Relaxed point defects in LuSc6Au7O14 (P63/m)

Each is one defect in a periodic cell, named by the atoms that it adds and removes. Nearby atoms may have rearranged, and its site needn't be the most stable one. Unless it was free, the lattice is the bulk crystal's, which may come from another functional.

O in place of one Lu atom (Au14LuO29Sc12, charge -3), loosely relaxed in r2SCAN:
56
Lattice="-4.322 -7.486 0 -8.6441 0 0 0 0 -12.1626" pbc="T T T"
Sc -10.595 -5.388 -12.104
Sc -4.983 -4.3 -12.137
Sc -2.448 -2.104 -12.123
Sc -5.676 -1.049 -12.054
O -4.364 -2.446 -11.151
O -9.263 -6.75 -11.138
O -6.817 -4.695 -11.111
O -9.892 -3.581 -11.106
O -2.064 -0.39 -11.102
O -3.685 -5.309 -11.004
O -7.265 -1.773 -11.004
Au -9.28 -6.752 -9.119
Au -3.725 -5.521 -9.066
Au -6.82 -4.677 -9.08
Au -9.881 -3.566 -9.084
Au -4.348 -2.484 -9.121
Au -7.356 -1.605 -9.065
Au -2.002 -0.385 -9.127
O -9.271 -6.759 -7.063
O -2.072 -0.404 -7.084
O -3.722 -5.56 -7.048
O -6.831 -4.65 -7.002
O -9.885 -3.549 -7.023
O -4.341 -2.536 -7.046
O -7.374 -1.588 -7.048
Lu -0.065 -0.022 -6.372
Sc -10.517 -5.332 -6.103
Sc -5.559 -1.093 -6.142
Sc -7.463 -6.425 -6.011
Sc -4.985 -4.277 -5.989
Sc -8.052 -3.235 -5.956
Sc -2.523 -2.167 -6.016
O -11.165 -7.152 -5.267
O -5.584 -6.104 -5.123
O -3.108 -3.941 -5.052
O -6.183 -2.833 -5.05
O -9.303 -1.766 -5.113
O -3.763 -0.741 -5.068
O -8.699 -5.014 -5.047
Au -10.934 -7.119 -3.287
Au -5.626 -5.996 -3.075
Au -9.318 -1.86 -3.058
Au -8.66 -4.971 -2.981
Au -3.13 -3.941 -3.002
Au -6.203 -2.81 -3.004
Au -3.683 -0.759 -3.013
O -10.434 -7.027 -1.381
O -5.761 -5.806 -1.109
O -9.393 -2.055 -1.086
O -8.668 -4.987 -0.961
O -3.136 -3.952 -0.994
O -6.215 -2.781 -0.999
O -3.674 -0.758 -1.004
O -11.583 -7.187 -0.44
Sc -7.359 -6.446 -0.032
Sc -8.083 -3.182 -0.018

O in place of one Lu atom (Au14LuO29Sc12, charge -5), relaxed in r2SCAN:
56
Lattice="-4.322 -7.486 0 -8.6441 0 0 0 0 -12.1626" pbc="T T T"
Sc -7.087 -6.519 -11.814
Sc -4.847 -4.703 -11.757
O -9.774 -3.52 -11.295
O -9.138 -6.785 -11.189
O -7.016 -4.394 -11.204
O -4.418 -2.68 -11.249
O -7.236 -1.51 -11.153
O -11.74 -5.423 -10.941
O -2.346 -0.873 -10.934
O -5.532 -6.147 -10.534
Au -9.809 -3.551 -9.279
Au -9.181 -6.788 -9.176
Au -6.898 -4.519 -9.173
Au -4.39 -2.587 -9.23
Au -7.384 -1.389 -9.174
Au -3.415 -5.681 -8.999
Au -1.982 -0.595 -8.996
O -9.894 -3.601 -7.199
O -9.202 -6.782 -7.113
O -6.74 -4.718 -7.115
O -4.339 -2.539 -7.147
O -7.418 -1.36 -7.092
O -3.739 -5.754 -6.97
O -1.803 -0.308 -6.967
Sc -8.004 -3.246 -6.366
Sc -2.464 -2.157 -6.26
Sc -10.481 -5.342 -6.205
Sc -5.527 -1.085 -6.203
Sc -4.937 -4.278 -6.087
Sc -7.42 -6.421 -6.032
Lu -8.625 -0.026 -5.749
O -8.649 -4.954 -5.2
O -3.065 -3.909 -5.163
O -6.212 -2.844 -5.231
O -9.284 -2.01 -5.204
O -3.698 -0.778 -5.153
O -10.908 -7.113 -5.124
O -5.64 -5.946 -5.016
Au -6.208 -2.772 -3.172
Au -9.343 -1.905 -3.17
Au -10.909 -7.119 -3.084
Au -8.59 -4.974 -3.12
Au -3.12 -3.999 -3.082
Au -3.655 -0.751 -3.067
Au -5.625 -5.952 -2.959
O -6.211 -2.667 -1.19
O -9.443 -1.948 -1.209
O -10.796 -7.112 -1.124
O -8.514 -4.94 -1.118
O -3.123 -4.115 -1.065
O -3.631 -0.747 -1.051
O -5.646 -5.95 -1
Sc -10.316 -5.39 -0.154
Sc -8 -3.035 -0.187
Sc -2.517 -2.272 -0.135
Sc -5.543 -1.081 -0.019

O in place of one Lu atom (Au14LuO29Sc12, charge -2, atomic moments summing to 0.9 μB), loosely relaxed in r2SCAN:
56
Lattice="-4.322 -7.486 0 -8.6441 0 0 0 0 -12.1626" pbc="T T T"
Sc -10.59 -5.384 -12.098
Sc -2.446 -2.104 -12.132
Sc -5.662 -1.046 -12.06
O -9.264 -6.747 -11.129
O -6.81 -4.695 -11.11
O -9.889 -3.576 -11.107
O -4.362 -2.452 -11.144
O -2.077 -0.392 -11.092
O -3.694 -5.312 -11
O -7.259 -1.781 -10.999
Au -9.29 -6.756 -9.115
Au -3.733 -5.452 -9.069
Au -6.806 -4.685 -9.093
Au -9.878 -3.561 -9.089
Au -4.344 -2.481 -9.123
Au -7.316 -1.691 -9.069
Au -2.032 -0.374 -9.128
O -9.278 -6.761 -7.064
O -3.722 -5.563 -7.055
O -4.345 -2.532 -7.057
O -7.373 -1.579 -7.058
O -2.061 -0.4 -7.089
O -6.827 -4.653 -7.025
O -9.887 -3.552 -7.033
Lu -0.065 -0.021 -6.33
Sc -10.516 -5.329 -6.09
Sc -5.558 -1.091 -6.122
Sc -7.465 -6.426 -6.017
Sc -4.985 -4.275 -5.986
Sc -8.053 -3.238 -5.97
Sc -2.519 -2.166 -6.019
O -11.16 -7.15 -5.252
O -5.594 -6.092 -5.117
O -3.112 -3.937 -5.054
O -6.19 -2.837 -5.053
O -9.303 -1.779 -5.107
O -3.755 -0.741 -5.067
O -8.693 -5.011 -5.048
Au -10.929 -7.122 -3.273
Au -5.642 -5.984 -3.072
Au -9.319 -1.872 -3.055
Au -8.66 -4.968 -2.983
Au -3.125 -3.94 -3.004
Au -6.202 -2.812 -3.008
Au -3.683 -0.757 -3.014
O -10.448 -7.022 -1.365
O -5.766 -5.812 -1.11
O -9.389 -2.044 -1.085
O -8.672 -4.988 -0.963
O -3.129 -3.952 -0.994
O -6.21 -2.779 -1.002
O -3.684 -0.759 -1.003
O -11.588 -7.197 -0.424
Sc -7.366 -6.449 -0.033
Sc -4.98 -4.297 -0.004
Sc -8.083 -3.185 -0.037

O in place of one Lu atom (Au14LuO29Sc12, charge -4, atomic moments summing to 0.9 μB), relaxed in r2SCAN:
56
Lattice="-4.322 -7.486 0 -8.6441 0 0 0 0 -12.1626" pbc="T T T"
Sc -7.175 -6.484 -11.892
Sc -4.875 -4.589 -11.836
O -9.805 -3.527 -11.28
O -9.179 -6.774 -11.185
O -7.017 -4.396 -11.25
O -4.389 -2.619 -11.232
O -7.256 -1.531 -11.147
O -3.225 -5.461 -10.99
O -2.239 -0.758 -10.993
O -5.664 -5.974 -10.38
Au -9.805 -3.57 -9.261
Au -9.187 -6.798 -9.172
Au -6.916 -4.49 -9.236
Au -4.355 -2.567 -9.214
Au -7.367 -1.443 -9.165
Au -3.403 -5.693 -9.023
Au -1.937 -0.616 -9.032
O -6.74 -4.705 -7.156
O -9.861 -3.621 -7.187
O -9.196 -6.798 -7.113
O -4.313 -2.551 -7.142
O -7.388 -1.408 -7.094
O -3.695 -5.755 -6.991
O -1.798 -0.351 -7
Sc -7.985 -3.263 -6.291
Sc -10.454 -5.359 -6.165
Sc -2.447 -2.181 -6.227
Sc -5.505 -1.104 -6.183
Sc -7.396 -6.442 -6.07
Sc -4.92 -4.297 -6.1
Lu -8.608 -0.039 -5.802
O -8.613 -4.986 -5.179
O -3.057 -3.931 -5.153
O -6.179 -2.87 -5.205
O -9.269 -2.007 -5.19
O -10.906 -7.138 -5.123
O -3.672 -0.781 -5.149
O -5.623 -5.97 -5.029
Au -9.338 -1.907 -3.165
Au -10.918 -7.131 -3.086
Au -8.583 -4.997 -3.099
Au -3.132 -3.988 -3.077
Au -6.185 -2.808 -3.142
Au -3.657 -0.739 -3.065
Au -5.615 -5.975 -2.958
O -9.447 -1.938 -1.206
O -10.827 -7.116 -1.122
O -8.54 -4.962 -1.091
O -3.151 -4.07 -1.057
O -6.187 -2.724 -1.15
O -5.649 -5.945 -0.979
O -3.65 -0.712 -1.043
Sc -10.376 -5.386 -0.156
Sc -8.034 -3.021 -0.209
Sc -2.513 -2.225 -0.13
Sc -5.568 -1.071 -0.027

O in place of one Sc atom (Au14Lu2O29Sc11, charge -1), loosely relaxed in r2SCAN:
56
Lattice="-4.322 -7.486 0 -8.6441 0 0 0 0 -12.1626" pbc="T T T"
Sc -10.475 -5.337 -12.113
Sc -4.959 -4.228 -12.131
Sc -2.56 -2.115 -12.135
O -6.902 -1.451 -11.741
O -9.895 -3.552 -11.171
O -9.192 -6.516 -11.075
O -3.696 -5.717 -11.142
O -6.79 -4.623 -11.144
O -4.168 -2.703 -11.054
O -1.926 -0.326 -11.142
O -8.045 -1.584 -10.793
Au -9.875 -3.584 -9.156
Au -9.215 -6.676 -9.118
Au -3.666 -5.684 -9.138
Au -6.77 -4.623 -9.135
Au -4.238 -2.564 -9.098
Au -1.916 -0.33 -9.134
Au -7.551 -1.468 -8.902
O -9.218 -6.788 -7.079
O -3.647 -5.642 -7.097
O -6.763 -4.631 -7.089
O -9.815 -3.546 -7.1
O -4.284 -2.459 -7.063
O -1.862 -0.356 -7.087
O -7.274 -1.46 -6.938
Sc -10.433 -5.317 -6.151
Sc -7.387 -6.408 -6.116
Sc -4.905 -4.245 -6.149
Sc -2.434 -2.151 -6.116
Lu -12.932 -7.467 -6.012
Sc -7.97 -3.234 -6.044
Sc -5.459 -1.055 -6.016
O -10.969 -7.06 -5.12
O -5.584 -5.967 -5.08
O -8.613 -5.001 -5.109
O -3.059 -3.919 -5.108
O -6.102 -2.866 -5.115
O -9.26 -1.868 -5.083
O -3.614 -0.708 -5.097
Au -11.106 -6.84 -3.123
Au -8.644 -5.004 -3.058
Au -3.122 -3.869 -3.051
Au -6.157 -3.104 -3.11
Au -3.547 -0.703 -3.058
Au -5.583 -6.028 -3.034
Au -9.263 -1.867 -3.046
O -11.199 -6.737 -1.199
O -6.236 -3.243 -1.184
O -3.469 -0.668 -1.096
O -5.603 -6.034 -1.025
O -8.667 -4.99 -1.043
O -3.132 -3.86 -1.041
O -9.318 -1.908 -1.043
Sc -7.979 -3.218 -0.057
Lu -8.574 -0.029 -0.146
Sc -7.487 -6.457 -0.018

O in place of one Sc atom (Au14Lu2O29Sc11, charge -3), loosely relaxed in r2SCAN:
56
Lattice="-4.322 -7.486 0 -8.6441 0 0 0 0 -12.1626" pbc="T T T"
Sc -10.46 -5.337 -12.151
Sc -2.552 -2.115 -12.134
O -6.902 -1.441 -11.683
O -6.764 -4.62 -11.171
O -9.891 -3.556 -11.193
O -9.172 -6.505 -11.105
O -3.668 -5.686 -11.119
O -4.171 -2.705 -11.087
O -1.94 -0.324 -11.115
O -8.057 -1.649 -10.743
Au -6.765 -4.624 -9.163
Au -9.891 -3.582 -9.175
Au -9.228 -6.704 -9.142
Au -3.684 -5.71 -9.105
Au -4.279 -2.541 -9.127
Au -1.89 -0.319 -9.093
Au -7.575 -1.473 -8.845
O -9.222 -6.795 -7.103
O -6.779 -4.619 -7.114
O -9.821 -3.546 -7.115
O -4.295 -2.454 -7.088
O -3.691 -5.726 -7.048
O -1.786 -0.34 -7.03
O -7.354 -1.39 -6.876
Sc -7.392 -6.406 -6.155
Sc -10.448 -5.326 -6.197
Sc -4.909 -4.248 -6.178
Sc -7.981 -3.229 -6.061
Sc -2.442 -2.149 -6.149
Sc -5.471 -1.054 -6.044
Lu -12.936 -7.46 -5.744
O -3.063 -3.927 -5.162
O -6.105 -2.855 -5.164
O -10.899 -7.052 -5.105
O -5.647 -5.9 -5.072
O -8.625 -5.002 -5.145
O -9.303 -1.93 -5.056
O -3.627 -0.705 -5.131
Au -11.07 -6.965 -3.103
Au -8.64 -5 -3.086
Au -3.088 -3.879 -3.087
Au -6.156 -2.98 -3.144
Au -3.596 -0.702 -3.08
Au -5.591 -6.015 -3.022
Au -9.276 -1.879 -3.019
O -11.222 -6.752 -1.174
O -6.228 -3.25 -1.208
O -8.646 -4.983 -1.063
O -3.098 -3.855 -1.057
O -3.458 -0.673 -1.103
O -5.572 -6.065 -1.006
O -9.292 -1.877 -1.017
Sc -7.935 -3.203 -0.068
Lu -8.549 -0.025 -0.056
Sc -7.471 -6.462 -0.044
Sc -4.935 -4.22 -0.036

O in place of one Sc atom (Au14Lu2O29Sc11, charge -5), loosely relaxed in r2SCAN:
56
Lattice="-4.322 -7.486 0 -8.6441 0 0 0 0 -12.1626" pbc="T T T"
Lu -8.37 -0.08 -11.828
Sc -10.403 -5.735 -11.733
O -6.684 -4.621 -11.303
O -9.98 -3.719 -11.248
O -4.199 -2.544 -11.206
O -1.827 -0.401 -11.154
O -3.919 -5.39 -11.149
O -8.654 -6.481 -10.974
O -7.832 -1.985 -10.914
O -11.055 -7.156 -10.454
Au -6.721 -4.635 -9.282
Au -9.949 -3.646 -9.227
Au -4.321 -2.452 -9.226
Au -3.804 -5.576 -9.112
Au -1.805 -0.39 -9.132
Au -8.967 -6.756 -9.037
Au -7.521 -1.677 -8.976
O -6.819 -4.661 -7.197
O -9.894 -3.615 -7.152
O -4.342 -2.435 -7.154
O -1.791 -0.371 -7.057
O -9.315 -6.816 -7.03
O -3.666 -5.789 -7.044
O -7.38 -1.368 -6.957
Sc -4.937 -4.293 -6.366
Sc -7.431 -6.421 -6.232
Sc -8.009 -3.226 -6.248
Sc -2.474 -2.172 -6.225
Sc -10.479 -5.348 -6.078
Sc -5.526 -1.095 -6.019
Lu -0.005 -0.007 -5.759
O -8.613 -4.984 -5.17
O -3.139 -3.921 -5.235
O -6.15 -2.928 -5.241
O -3.64 -0.733 -5.19
O -5.674 -5.91 -5.144
O -9.32 -1.982 -5.109
O -10.958 -7.102 -5.013
Au -3.142 -3.847 -3.178
Au -6.247 -2.936 -3.201
Au -5.521 -6.023 -3.084
Au -8.666 -5.061 -3.091
Au -3.535 -0.715 -3.148
Au -11.057 -7.026 -2.967
Au -9.24 -1.883 -3.046
O -3.139 -3.755 -1.196
O -6.374 -3.058 -1.239
O -3.351 -0.698 -1.188
O -5.394 -6.063 -1.083
O -8.678 -5.173 -1.075
O -11.136 -6.962 -1.016
O -9.191 -1.833 -1.038
Sc -7.257 -6.47 -0.184
Sc -4.926 -4.107 -0.188
Sc -8.065 -3.359 -0.122
Sc -2.486 -2.159 -0.041

O in place of one Sc atom (Au14Lu2O29Sc11, charge -2, atomic moments summing to 0.9 μB), loosely relaxed in r2SCAN:
56
Lattice="-4.322 -7.486 0 -8.6441 0 0 0 0 -12.1626" pbc="T T T"
Sc -10.459 -5.337 -12.132
Sc -2.545 -2.113 -12.137
O -6.899 -1.446 -11.695
O -6.769 -4.621 -11.164
O -9.886 -3.556 -11.189
O -9.175 -6.515 -11.097
O -3.671 -5.695 -11.124
O -4.159 -2.703 -11.078
O -1.931 -0.325 -11.123
O -8.056 -1.625 -10.762
Au -6.768 -4.621 -9.155
Au -9.889 -3.587 -9.173
Au -9.226 -6.695 -9.136
Au -3.681 -5.706 -9.112
Au -4.262 -2.553 -9.12
Au -1.898 -0.32 -9.105
Au -7.583 -1.465 -8.863
O -9.224 -6.794 -7.098
O -3.683 -5.71 -7.06
O -6.777 -4.625 -7.109
O -9.825 -3.551 -7.115
O -4.295 -2.46 -7.083
O -1.805 -0.344 -7.047
O -7.338 -1.407 -6.896
Sc -10.448 -5.325 -6.188
Sc -4.913 -4.25 -6.174
Sc -7.394 -6.408 -6.145
Sc -7.982 -3.232 -6.067
Sc -2.442 -2.149 -6.147
Sc -5.473 -1.058 -6.044
Lu -12.939 -7.466 -5.806
O -10.916 -7.056 -5.102
O -5.636 -5.916 -5.067
O -8.625 -5.003 -5.133
O -3.066 -3.926 -5.14
O -6.109 -2.859 -5.144
O -9.295 -1.922 -5.062
O -3.627 -0.71 -5.12
Au -11.088 -6.896 -3.106
Au -8.642 -5.001 -3.077
Au -3.107 -3.877 -3.075
Au -6.159 -3.03 -3.13
Au -3.563 -0.706 -3.075
Au -5.601 -6.009 -3.022
Au -9.268 -1.876 -3.029
O -11.21 -6.745 -1.183
O -6.222 -3.238 -1.2
O -8.648 -4.986 -1.059
O -3.107 -3.856 -1.059
O -3.448 -0.67 -1.108
O -5.578 -6.05 -1.012
O -9.293 -1.885 -1.03
Sc -7.947 -3.207 -0.062
Lu -8.554 -0.025 -0.084
Sc -7.47 -6.458 -0.032
Sc -4.938 -4.223 -0.006

O in place of one Sc atom (Au14Lu2O29Sc11, charge -4, atomic moments summing to 0.9 μB), relaxed in r2SCAN:
56
Lattice="-4.322 -7.486 0 -8.6441 0 0 0 0 -12.1626" pbc="T T T"
Lu -8.426 -0.064 -11.888
Sc -10.434 -5.612 -11.835
O -6.713 -4.635 -11.283
O -3.906 -5.394 -11.205
O -9.949 -3.658 -11.225
O -4.214 -2.566 -11.187
O -1.859 -0.387 -11.156
O -8.793 -6.528 -11.03
O -7.715 -1.89 -10.961
O -11.168 -6.977 -10.311
Au -6.726 -4.659 -9.261
Au -3.832 -5.536 -9.19
Au -9.918 -3.62 -9.205
Au -4.309 -2.5 -9.208
Au -8.954 -6.779 -9.07
Au -1.814 -0.403 -9.136
Au -7.472 -1.709 -9.005
O -6.789 -4.682 -7.182
O -9.269 -6.825 -7.053
O -3.665 -5.758 -7.103
O -9.868 -3.616 -7.141
O -4.314 -2.477 -7.142
O -1.8 -0.394 -7.068
O -7.359 -1.418 -6.987
Sc -4.922 -4.299 -6.281
Sc -7.408 -6.442 -6.19
Sc -7.992 -3.253 -6.205
Sc -2.455 -2.19 -6.184
Sc -10.462 -5.367 -6.106
Sc -5.508 -1.105 -6.05
Lu -8.624 -0.024 -5.838
O -8.608 -5.006 -5.162
O -3.105 -3.955 -5.205
O -6.134 -2.924 -5.222
O -3.639 -0.752 -5.182
O -5.636 -5.947 -5.133
O -9.291 -1.972 -5.102
O -10.953 -7.116 -5.037
Au -6.24 -2.933 -3.189
Au -5.522 -6.043 -3.073
Au -8.677 -5.053 -3.086
Au -3.108 -3.889 -3.142
Au -3.554 -0.731 -3.142
Au -11.053 -7.052 -2.977
Au -9.239 -1.867 -3.04
O -6.378 -3.037 -1.23
O -3.389 -0.706 -1.179
O -5.441 -6.057 -1.069
O -8.707 -5.126 -1.066
O -3.107 -3.816 -1.147
O -11.14 -6.959 -1.009
O -9.213 -1.812 -1.029
Sc -7.317 -6.469 -0.186
Sc -4.961 -4.09 -0.209
Sc -8.059 -3.317 -0.111
Sc -2.509 -2.15 -0.042

O in place of one Au atom (Au13Lu2O29Sc12, charge -1), loosely relaxed in r2SCAN:
56
Lattice="-4.322 -7.486 0 -8.6441 0 0 0 0 -12.1626" pbc="T T T"
Sc -10.54 -5.325 -12.076
Sc -4.911 -4.293 -12.141
O -9.271 -6.778 -11.152
O -3.7 -5.623 -11.23
O -6.802 -4.634 -11.19
O -4.322 -2.491 -11.181
O -7.362 -1.468 -11.19
O -1.919 -0.353 -11.195
O -9.863 -3.531 -11.142
Au -6.903 -4.604 -9.157
Au -7.311 -1.487 -9.161
Au -1.967 -0.433 -9.168
Au -9.259 -6.778 -9.11
Au -9.85 -3.538 -9.085
Au -4.317 -2.487 -9.146
O -4.658 -5.792 -7.838
O -3.348 -5.552 -7.199
O -9.238 -6.766 -7.067
O -6.909 -4.595 -7.114
O -4.278 -2.48 -7.11
O -7.282 -1.519 -7.13
O -1.988 -0.454 -7.131
O -9.82 -3.554 -7.029
Lu -12.93 -7.449 -6.348
Sc -4.915 -4.312 -6.314
Sc -7.38 -6.42 -6.149
Sc -5.496 -1.086 -6.063
Sc -10.394 -5.326 -5.968
Sc -7.978 -3.201 -6.02
Sc -2.451 -2.172 -6.033
O -5.526 -6.013 -5.178
O -11.056 -7.149 -5.106
O -3.099 -3.936 -5.093
O -6.091 -2.892 -5.124
O -9.232 -1.748 -5.117
O -3.671 -0.701 -5.081
O -8.576 -5.006 -5.049
Au -11.051 -7.14 -3.067
Au -5.578 -6.013 -3.125
Au -3.093 -3.903 -3.055
Au -6.129 -2.875 -3.076
Au -9.246 -1.792 -3.077
Au -8.629 -5 -3.014
Au -3.684 -0.712 -3.047
O -5.651 -5.995 -1.074
O -11.004 -7.114 -1.032
O -8.677 -4.987 -0.984
O -3.074 -3.884 -1.018
O -6.171 -2.842 -1.031
O -9.283 -1.855 -1.039
O -3.696 -0.713 -1.01
Lu -4.312 -7.436 -0.035
Sc -7.446 -6.4 -0.022
Sc -8.016 -3.224 -0.037
Sc -2.47 -2.15 -0.008
Sc -5.534 -1.078 -0.028

O in place of one Au atom (Au13Lu2O29Sc12, charge -3), loosely relaxed in r2SCAN:
56
Lattice="-4.322 -7.486 0 -8.6441 0 0 0 0 -12.1626" pbc="T T T"
Sc -10.531 -5.314 -12.16
Sc -4.895 -4.262 -12.132
Lu -4.278 -7.384 -11.273
O -9.294 -6.731 -11.186
O -6.786 -4.645 -11.178
O -9.826 -3.486 -11.173
O -4.297 -2.454 -11.192
O -7.223 -1.589 -11.16
O -2.085 -0.346 -11.176
O -3.594 -5.403 -11.131
O -4.277 -7.324 -9.132
Au -9.353 -6.714 -9.123
Au -6.78 -4.705 -9.122
Au -9.84 -3.499 -9.123
Au -4.272 -2.546 -9.122
Au -7.061 -1.811 -9.124
Au -2.367 -0.378 -9.123
O -9.294 -6.73 -7.06
O -3.593 -5.403 -7.113
O -6.784 -4.646 -7.068
O -9.826 -3.486 -7.074
O -4.298 -2.454 -7.052
O -7.224 -1.587 -7.088
O -2.085 -0.344 -7.07
Lu -4.278 -7.382 -7
Sc -10.531 -5.316 -6.083
Sc -4.895 -4.262 -6.11
Sc -7.389 -6.365 -5.991
Sc -8.012 -3.165 -5.994
Sc -2.437 -2.104 -6.035
Sc -5.54 -1.026 -6.007
O -11.097 -7.095 -5.115
O -5.564 -6.001 -5.108
O -8.649 -4.947 -5.064
O -3.061 -3.847 -5.053
O -6.137 -2.839 -5.054
O -9.241 -1.757 -5.109
O -3.708 -0.685 -5.048
Au -11.17 -7.099 -3.038
Au -5.524 -6.056 -3.039
Au -8.644 -4.947 -3.041
Au -3.054 -3.854 -3.042
Au -6.138 -2.851 -3.042
Au -9.223 -1.696 -3.041
Au -3.719 -0.679 -3.042
O -11.106 -7.096 -0.959
O -5.56 -6.008 -0.967
O -8.649 -4.949 -1.019
O -3.063 -3.848 -1.03
O -6.136 -2.842 -1.03
O -9.24 -1.753 -0.971
O -3.71 -0.684 -1.035
Sc -7.39 -6.366 -0.088
Sc -8.011 -3.167 -0.091
Sc -2.438 -2.104 -0.05
Sc -5.539 -1.028 -0.076

O in place of one Au atom (Au13Lu2O29Sc12, charge -2, atomic moments summing to 0.9 μB), loosely relaxed in r2SCAN:
56
Lattice="-4.322 -7.486 0 -8.6441 0 0 0 0 -12.1626" pbc="T T T"
Sc -10.534 -5.31 -12.127
Sc -4.889 -4.266 -12.114
Lu -4.292 -7.418 -11.49
O -9.28 -6.736 -11.183
O -6.794 -4.627 -11.172
O -9.831 -3.483 -11.171
O -4.287 -2.444 -11.183
O -7.216 -1.578 -11.156
O -2.091 -0.328 -11.155
O -3.615 -5.453 -11.114
Au -9.314 -6.72 -9.122
Au -6.794 -4.653 -9.123
Au -9.845 -3.498 -9.123
Au -4.263 -2.495 -9.123
Au -7.06 -1.741 -9.125
Au -2.304 -0.293 -9.123
O -0.059 -0.101 -9.122
O -9.279 -6.733 -7.062
O -3.614 -5.452 -7.131
O -6.792 -4.628 -7.073
O -9.831 -3.482 -7.075
O -4.286 -2.444 -7.063
O -7.214 -1.578 -7.093
O -2.092 -0.327 -7.091
Lu -4.292 -7.417 -6.764
Sc -10.534 -5.31 -6.116
Sc -4.889 -4.266 -6.129
Sc -7.403 -6.355 -5.987
Sc -8.005 -3.169 -5.995
Sc -2.444 -2.107 -6.032
Sc -5.531 -1.032 -5.997
O -11.126 -7.1 -5.131
O -5.54 -6.032 -5.126
O -8.659 -4.941 -5.065
O -3.064 -3.853 -5.062
O -6.131 -2.846 -5.057
O -9.224 -1.7 -5.133
O -3.696 -0.681 -5.049
Au -11.173 -7.096 -3.042
Au -5.518 -6.063 -3.04
Au -8.654 -4.938 -3.041
Au -3.056 -3.86 -3.041
Au -6.132 -2.852 -3.042
Au -9.215 -1.665 -3.043
Au -3.703 -0.676 -3.041
O -11.127 -7.099 -0.953
O -5.539 -6.036 -0.954
O -8.66 -4.943 -1.017
O -3.065 -3.855 -1.02
O -6.131 -2.849 -1.026
O -9.225 -1.7 -0.952
O -3.697 -0.681 -1.033
Sc -7.405 -6.356 -0.094
Sc -8.006 -3.17 -0.09
Sc -2.445 -2.108 -0.052
Sc -5.532 -1.033 -0.088

Lu in place of one O atom (Au14Lu3O27Sc12, charge +1), loosely relaxed in r2SCAN:
56
Lattice="-4.322 -7.486 0 -8.6441 0 0 0 0 -12.1626" pbc="T T T"
Lu -0.267 -0.099 -11.835
O -7.486 -1.614 -11.338
O -9.533 -6.744 -11.184
O -3.871 -5.635 -11.193
O -6.974 -4.733 -11.22
O -10.006 -3.577 -11.193
O -2.353 -0.457 -11.056
Au -4.113 -3.165 -9.963
Au -3.69 -5.739 -9.153
Au -6.923 -4.632 -9.181
Au -6.103 -1.765 -9.202
Au -9.409 -6.583 -9.144
Au -9.99 -3.497 -9.139
Au -8.661 -0.943 -9.08
Lu -2.848 -0.855 -8.933
O -6.769 -4.595 -7.156
O -9.206 -6.653 -7.115
O -3.596 -5.52 -7.149
O -9.894 -3.446 -7.098
O -4.13 -2.316 -7.056
O -7.205 -1.465 -7.089
O -2.087 -0.307 -7.022
Lu -4.307 -7.431 -6.286
Sc -4.875 -4.127 -6.209
Sc -10.454 -5.254 -6.054
Sc -7.968 -3.127 -6.144
Sc -5.492 -1.011 -6.07
Sc -7.377 -6.301 -5.943
Sc -2.478 -2.067 -5.826
O -11.062 -7.039 -5.115
O -5.507 -5.91 -5.124
O -8.631 -4.86 -5.091
O -6.111 -2.825 -5.115
O -9.181 -1.74 -5.086
O -3.092 -3.904 -5.05
O -3.72 -0.579 -4.971
Au -11.235 -7.084 -3.081
Au -5.641 -6.073 -3.084
Au -8.737 -4.952 -3.068
Au -6.182 -2.886 -3.088
Au -9.32 -1.76 -3.054
Au -3.2 -3.908 -3.027
Au -3.856 -0.708 -2.973
O -11.372 -7.089 -1.033
O -5.817 -6.215 -1.029
O -8.849 -5.049 -1.045
O -3.33 -3.905 -0.985
O -6.258 -2.924 -1.043
O -9.474 -1.828 -1.015
O -3.958 -0.829 -0.949
Sc -5.198 -4.475 -0.231
Sc -5.885 -1.02 -0.185
Sc -10.695 -5.336 -0.072
Sc -8.167 -3.27 -0.094
Sc -2.605 -2.169 -0.134
Sc -7.68 -6.497 -0.035

Lu in place of one O atom (Au14Lu3O27Sc12, charge +3), loosely relaxed in r2SCAN:
56
Lattice="-4.322 -7.486 0 -8.6441 0 0 0 0 -12.1626" pbc="T T T"
Sc -4.906 -4.307 -12.136
O -9.322 -6.783 -11.298
O -3.638 -5.719 -11.229
O -4.352 -2.49 -11.168
O -7.272 -1.466 -11.223
O -1.968 -0.316 -11.177
O -6.76 -4.656 -11.15
Au -10.025 -3.99 -10.148
Au -9.313 -6.703 -9.264
Au -6.499 -7.394 -9.167
Au -3.695 -5.715 -9.188
Au -6.917 -1.405 -9.212
Au -6.886 -4.522 -9.125
Au -4.185 -2.51 -9.134
Lu -9.381 -2.039 -8.371
O -9.265 -6.74 -7.238
O -7.548 -1.504 -7.157
O -3.717 -5.701 -7.149
O -6.901 -4.547 -7.102
O -4.196 -2.483 -7.101
O -1.794 -0.487 -7.122
O -9.852 -3.435 -6.929
Sc -4.968 -4.255 -6.252
Sc -7.441 -6.42 -6.195
Sc -10.485 -5.317 -6.222
Sc -5.536 -1.066 -6.247
Lu -4.317 -7.417 -5.8
Sc -7.998 -3.284 -5.732
Sc -2.545 -2.212 -5.706
O -10.931 -7.103 -5.186
O -5.699 -5.914 -5.129
O -8.667 -5.103 -5.097
O -3.168 -4.05 -5.081
O -6.087 -2.786 -5.139
O -3.769 -0.651 -5.144
O -9.277 -1.821 -4.91
Au -11.019 -7.158 -3.17
Au -5.647 -5.969 -3.084
Au -8.658 -5.029 -3.057
Au -6.113 -2.86 -3.094
Au -3.72 -0.696 -3.102
Au -3.123 -3.974 -3.039
Au -9.291 -1.903 -2.884
O -11.097 -7.221 -1.154
O -3.664 -0.727 -1.062
O -5.608 -5.998 -1.047
O -8.65 -4.942 -1.009
O -3.078 -3.901 -0.989
O -6.137 -2.914 -1.049
O -9.33 -2.001 -0.849
Sc -10.531 -5.469 -0.332
Sc -7.438 -6.395 -0.056
Sc -5.521 -1.105 -0.134
Lu -0.036 -0.046 -0.071
Sc -7.891 -3.246 -0.038
Sc -2.566 -2.115 -0.005
